Relaxed crystal structures

Zn2GeO4 (Imma), relaxed in r2SCAN+U:
{"group": "Imma", "cell": {"a": 5.881, "b": 5.855, "c": 8.482}, "sites": [["Zn", "4a", 0, 0, 0], ["Zn", "4e", 0, 0.25, 0.6087], ["Ge", "4c", 0.25, 0.25, 0.25], ["O", "8h", 0, 0.0287, 0.2512], ["O", "8i", 0.2381, 0.25, 0.0315]]}

MnGa2O4 (Imma), relaxed in r2SCAN+U:
{"group": "Imma", "cell": {"a": 5.843, "b": 6.055, "c": 8.454}, "sites": [["Mn", "4c", 0.25, 0.25, 0.25], ["Ga", "4a", 0, 0, 0], ["Ga", "4e", 0, 0.25, 0.638], ["O", "8h", 0, 0.9974, 0.2319], ["O", "8i", 0.2357, 0.25, 0.995]]}

MgGa2O4 (Imma), relaxed in r2SCAN+U:
{"group": "Imma", "cell": {"a": 5.814, "b": 5.898, "c": 8.241}, "sites": [["Mg", "4c", 0.25, 0.25, 0.25], ["Ga", "4a", 0, 0, 0], ["Ga", "4e", 0, 0.25, 0.6347], ["O", "8h", 0, 0.0089, 0.2375], ["O", "8i", 0.2359, 0.25, 0.0003]]}
